Relaxed structures: P-6m2 NbN(10-10) on Pmn21 Cu2ZnSiS4(010)

10 cells of NbN(10-10) on 2 of Cu2ZnSiS4(010), with [1-210] along [001]; the film is strained by +3.4% and +1.4% in the plane and −1.2% along its normal. The learned potential PET-MAD placed the film on the substrate, for up to three pairs of terminations. DFT then relaxed up to 6 Å on each side of the interface, with the rest of the substrate held and the rest of the film rigid, and the same atoms of each slab alone.

The interface (24 Cu, 50 N, 50 Nb, 48 S, 12 Si and 12 Zn atoms), relaxed in r2SCAN+rVV10:
196
Lattice="6.0986 0 0 0 14.566 0 0 0 43.2" pbc="T T F"
S 0.712 1.728 6.641
S 0.714 5.562 6.639
S 0.712 9.011 6.641
S 0.714 12.845 6.639
Cu 2.787 1.819 7.33
Cu 2.786 5.462 7.334
Cu 2.787 9.102 7.33
Cu 2.786 12.745 7.334
Si 0.075 0.003 7.725
S 4.014 0 7.66
Si 0.075 7.286 7.725
S 4.014 7.283 7.66
Zn 0.134 3.647 7.863
Zn 0.134 10.93 7.863
S 3.852 3.641 8.002
S 3.852 10.924 8.002
S 0.755 0.004 9.775
Zn 3.095 0.002 9.82
S 0.755 7.287 9.775
Zn 3.095 7.285 9.82
S 0.959 3.643 10.044
Si 3.098 3.643 10.002
S 0.959 10.926 10.044
Si 3.098 10.927 10.002
Cu 6.093 1.79 10.959
S 3.828 1.901 11.021
S 3.828 5.387 11.02
Cu 6.092 5.499 10.957
Cu 6.093 9.073 10.959
S 3.828 9.184 11.021
S 3.828 12.67 11.02
Cu 6.092 12.782 10.957
S 0.771 1.729 13.12
S 0.771 5.554 13.12
S 0.771 9.012 13.12
S 0.771 12.837 13.12
Cu 3.031 1.84 13.163
Cu 3.031 5.443 13.163
Cu 3.031 9.123 13.163
Cu 3.031 12.726 13.163
S 4.003 0 14.102
S 4.003 7.283 14.102
Si 0.045 0 14.166
Si 0.045 7.283 14.166
Zn 0.037 3.642 14.285
S 3.802 3.642 14.333
Zn 0.037 10.925 14.285
S 3.802 10.925 14.333
S 0.752 0 16.18
Zn 3.087 0 16.228
S 0.752 7.283 16.18
Zn 3.087 7.283 16.228
Si 3.094 3.642 16.347
Si 3.094 10.925 16.347
S 0.954 3.642 16.411
S 0.954 10.925 16.411
Cu 6.08 1.802 17.35
Cu 6.08 5.481 17.35
Cu 6.08 9.085 17.35
Cu 6.08 12.764 17.35
S 3.82 1.912 17.393
S 3.82 5.37 17.393
S 3.82 9.195 17.393
S 3.82 12.653 17.393
Cu 2.946 1.828 19.492
Cu 3.013 5.502 19.534
S 0.755 5.561 19.524
S 0.755 9.006 19.523
Cu 3.013 9.063 19.534
Cu 2.946 12.739 19.492
S 0.705 1.719 19.556
S 0.705 12.847 19.556
S 3.931 0 20.37
S 4.01 7.283 20.531
Si 6.053 0 20.628
S 3.754 3.629 20.57
Si 0.058 7.283 20.601
S 3.754 10.938 20.57
Zn 6.082 3.656 20.698
Zn 6.082 10.91 20.698
Zn 2.9 0.001 22.437
Si 3.093 3.58 22.593
S 0.806 7.284 22.631
Si 3.093 10.987 22.593
S 0.603 0.001 22.699
Zn 3.137 7.283 22.684
S 0.953 3.702 22.81
S 0.953 10.866 22.81
S 3.792 1.808 23.511
S 3.792 12.759 23.51
S 3.942 5.229 23.576
S 3.942 9.337 23.576
Cu 5.999 1.999 23.996
Cu 0.112 5.513 23.988
Cu 0.111 9.055 23.987
Cu 6 12.569 23.995
N 2.593 0.003 25.941
N 5.663 0.003 25.921
N 5.706 2.869 25.857
N 5.733 5.84 25.885
N 5.733 8.732 25.885
N 5.706 11.702 25.857
N 2.588 2.962 25.988
N 2.599 5.864 26.042
N 2.599 8.708 26.042
N 2.588 11.609 25.989
Nb 4.123 1.445 26.467
Nb 1.1 1.457 26.525
Nb 1.111 4.379 26.533
Nb 4.113 4.372 26.456
Nb 4.125 7.286 26.547
Nb 1.111 10.192 26.533
Nb 4.113 10.2 26.456
Nb 1.101 13.114 26.525
Nb 4.123 13.126 26.467
Nb 1.111 7.286 26.565
N 4.143 0.003 28.233
N 4.155 2.919 28.227
N 4.155 11.652 28.227
N 1.088 0.003 28.262
N 1.085 2.914 28.265
N 1.086 5.825 28.281
N 4.163 5.829 28.25
N 1.086 8.747 28.281
N 4.163 8.742 28.25
N 1.085 11.657 28.265
Nb 2.627 1.459 29.073
Nb 5.667 1.458 29.071
Nb 2.628 4.371 29.074
Nb 5.667 4.371 29.071
Nb 2.63 7.286 29.088
Nb 5.67 7.286 29.088
Nb 2.628 10.2 29.075
Nb 5.667 10.201 29.072
Nb 2.627 13.113 29.073
Nb 5.667 13.113 29.071
N 2.623 0.003 30.76
N 5.673 0.003 30.76
N 2.623 2.916 30.76
N 5.673 2.916 30.76
N 2.623 5.829 30.76
N 5.673 5.829 30.76
N 2.623 8.742 30.76
N 5.673 8.742 30.76
N 2.623 11.655 30.76
N 5.673 11.655 30.76
Nb 1.095 1.459 31.594
Nb 4.144 1.459 31.594
Nb 1.095 4.373 31.594
Nb 4.144 4.373 31.594
Nb 1.095 7.286 31.594
Nb 4.144 7.286 31.594
Nb 1.095 10.199 31.594
Nb 4.144 10.199 31.594
Nb 1.095 13.112 31.594
Nb 4.144 13.112 31.594
N 1.094 0.003 33.276
N 4.144 0.003 33.276
N 1.094 2.917 33.276
N 4.144 2.917 33.276
N 1.094 5.83 33.276
N 4.144 5.83 33.276
N 1.094 8.743 33.276
N 4.144 8.743 33.276
N 1.094 11.656 33.276
N 4.144 11.656 33.276
Nb 2.618 1.46 34.124
Nb 5.667 1.46 34.124
Nb 2.618 4.373 34.124
Nb 5.667 4.373 34.124
Nb 2.618 7.286 34.124
Nb 5.667 7.286 34.124
Nb 2.618 10.2 34.124
Nb 5.667 10.2 34.124
Nb 2.618 13.113 34.124
Nb 5.667 13.113 34.124
N 2.618 0.002 35.821
N 5.667 0.002 35.821
N 2.618 2.915 35.821
N 5.667 2.915 35.821
N 2.618 5.829 35.821
N 5.667 5.829 35.821
N 2.618 8.742 35.821
N 5.667 8.742 35.821
N 2.618 11.655 35.821
N 5.667 11.655 35.821
Nb 1.093 1.463 36.574
Nb 4.142 1.463 36.574
Nb 1.093 4.376 36.574
Nb 4.142 4.376 36.574
Nb 1.093 7.289 36.574
Nb 4.142 7.289 36.574
Nb 1.093 10.202 36.574
Nb 4.142 10.202 36.574
Nb 1.093 13.115 36.574
Nb 4.142 13.115 36.574

The strained slab of P-6m2 NbN(10-10) alone (50 N and 50 Nb atoms), relaxed in r2SCAN+rVV10:
100
Lattice="6.0986 0 0 0 14.566 0 0 0 24" pbc="T T F"
N 2.605 0.004 6.719
N 5.654 0.004 6.719
N 2.605 2.917 6.72
N 5.654 2.917 6.72
N 2.605 5.83 6.72
N 5.654 5.83 6.72
N 2.605 8.744 6.72
N 5.654 8.744 6.72
N 2.605 11.657 6.719
N 5.654 11.657 6.719
Nb 1.08 1.46 7.275
Nb 4.13 1.46 7.275
Nb 1.08 4.374 7.275
Nb 4.13 4.374 7.275
Nb 1.08 7.287 7.275
Nb 4.13 7.287 7.275
Nb 1.08 10.2 7.275
Nb 4.13 10.2 7.275
Nb 1.08 13.113 7.275
Nb 4.13 13.113 7.275
N 1.081 0.004 9.031
N 4.13 0.004 9.031
N 1.081 2.917 9.031
N 4.13 2.917 9.031
N 1.081 5.83 9.031
N 4.13 5.83 9.031
N 1.081 8.743 9.031
N 4.13 8.743 9.031
N 1.081 11.656 9.031
N 4.13 11.656 9.031
Nb 2.605 1.46 9.848
Nb 5.655 1.46 9.848
Nb 2.605 4.373 9.848
Nb 5.655 4.373 9.848
Nb 2.605 7.287 9.848
Nb 5.655 7.287 9.848
Nb 2.605 10.2 9.848
Nb 5.655 10.2 9.848
Nb 2.605 13.113 9.848
Nb 5.655 13.113 9.848
N 2.606 0.004 11.534
N 5.656 0.004 11.534
N 2.606 2.917 11.534
N 5.656 2.917 11.534
N 2.606 5.83 11.534
N 5.656 5.83 11.534
N 2.606 8.743 11.534
N 5.656 8.743 11.534
N 2.606 11.656 11.534
N 5.656 11.656 11.534
Nb 1.078 1.46 12.368
Nb 4.127 1.46 12.368
Nb 1.078 4.373 12.368
Nb 4.127 4.373 12.368
Nb 1.078 7.287 12.368
Nb 4.127 7.287 12.368
Nb 1.078 10.2 12.368
Nb 4.127 10.2 12.368
Nb 1.078 13.113 12.368
Nb 4.127 13.113 12.368
N 1.077 0.004 14.05
N 4.127 0.004 14.05
N 1.077 2.917 14.05
N 4.127 2.917 14.05
N 1.077 5.83 14.05
N 4.127 5.83 14.05
N 1.077 8.744 14.05
N 4.127 8.744 14.05
N 1.077 11.657 14.05
N 4.127 11.657 14.05
Nb 2.601 1.461 14.898
Nb 5.65 1.461 14.898
Nb 2.601 4.374 14.898
Nb 5.65 4.374 14.898
Nb 2.601 7.287 14.898
Nb 5.65 7.287 14.898
Nb 2.601 10.2 14.898
Nb 5.65 10.2 14.898
Nb 2.601 13.114 14.898
Nb 5.65 13.114 14.898
N 2.601 0.003 16.595
N 5.65 0.003 16.595
N 2.601 2.916 16.595
N 5.65 2.916 16.595
N 2.601 5.829 16.595
N 5.65 5.829 16.595
N 2.601 8.743 16.595
N 5.65 8.743 16.595
N 2.601 11.656 16.595
N 5.65 11.656 16.595
Nb 1.076 1.464 17.348
Nb 4.125 1.464 17.348
Nb 1.076 4.377 17.348
Nb 4.125 4.377 17.348
Nb 1.076 7.29 17.348
Nb 4.125 7.29 17.348
Nb 1.076 10.203 17.348
Nb 4.125 10.203 17.348
Nb 1.076 13.116 17.348
Nb 4.125 13.116 17.348
